Relaxed surfaces of Mg3N40CrIn36 (Pm)

Miller indices refer to the conventional cell with roughly a = 30.5 Å, b = 7.0 Å, c = 5.7 Å, beta = 90.0°. A slab's termination, or an adsorbate's site, needn't be the most stable one. Unless it was free, the lattice is the bulk crystal's, which may come from another functional.

A (100) slab (1 Cr, 36 In, 3 Mg and 40 N atoms), relaxed in r2SCAN with the first 48 atoms held:
80
Lattice="5.7016 0 0 0 7.068 0 0 0 42.8053" pbc="T T F"
N 1.033 1.772 13.302
In 4.569 1.775 13.302
N 1.033 5.296 13.302
In 4.569 5.293 13.302
In 1.716 0 14.325
N 3.884 0 14.324
In 1.716 3.534 14.34
N 3.882 3.534 14.342
N 1.032 0 16.376
In 4.566 0 16.379
N 1.031 3.534 16.387
In 4.566 3.534 16.391
In 1.72 1.764 17.408
N 3.884 1.764 17.416
In 1.72 5.304 17.408
N 3.884 5.304 17.416
N 1.024 1.765 19.457
In 4.563 1.765 19.474
N 1.024 5.303 19.457
In 4.563 5.303 19.474
In 1.691 0 20.472
N 3.896 0 20.481
In 1.69 3.534 20.465
N 3.896 3.534 20.473
N 1.708 0 22.631
In 3.913 0 22.642
N 1.708 3.534 22.624
In 3.913 3.534 22.633
In 1.041 1.77 23.631
In 1.041 5.298 23.631
N 4.581 1.77 23.65
N 4.581 5.298 23.65
N 1.721 1.773 25.686
In 3.884 1.773 25.7
N 1.721 5.295 25.686
In 3.884 5.295 25.7
In 1.04 0 26.709
N 4.575 0 26.714
In 1.042 3.534 26.732
N 4.573 3.534 26.744
N 1.722 0 28.75
In 3.884 0 28.756
N 1.72 3.534 28.781
In 3.888 3.534 28.796
N 4.576 1.747 29.817
In 1.048 1.754 29.816
In 1.048 5.314 29.816
N 4.576 5.321 29.817
N 1.062 1.766 7.132
N 1.062 5.302 7.132
In 4.741 1.766 7.398
In 4.741 5.302 7.398
In 1.706 0 8.083
In 1.706 3.534 8.078
N 3.862 0 8.172
N 3.861 3.534 8.166
N 1.039 0 10.21
N 1.039 3.534 10.204
In 4.585 0 10.267
In 4.585 3.534 10.26
In 1.702 1.769 11.235
In 1.702 5.299 11.235
N 3.874 1.769 11.251
N 3.874 5.299 11.251
N 1.715 1.726 31.86
In 3.872 1.747 31.856
N 1.715 5.342 31.86
In 3.872 5.321 31.856
Mg 1.091 0 32.742
In 1.069 3.534 32.791
N 4.603 3.534 32.819
N 4.599 0 32.954
Cr 3.981 0 34.711
N 2.191 0 34.75
In 3.845 3.534 34.814
N 1.715 3.534 34.94
Mg 1.066 1.666 35.318
Mg 1.066 5.402 35.318
N 4.676 1.439 35.352
N 4.676 5.629 35.352
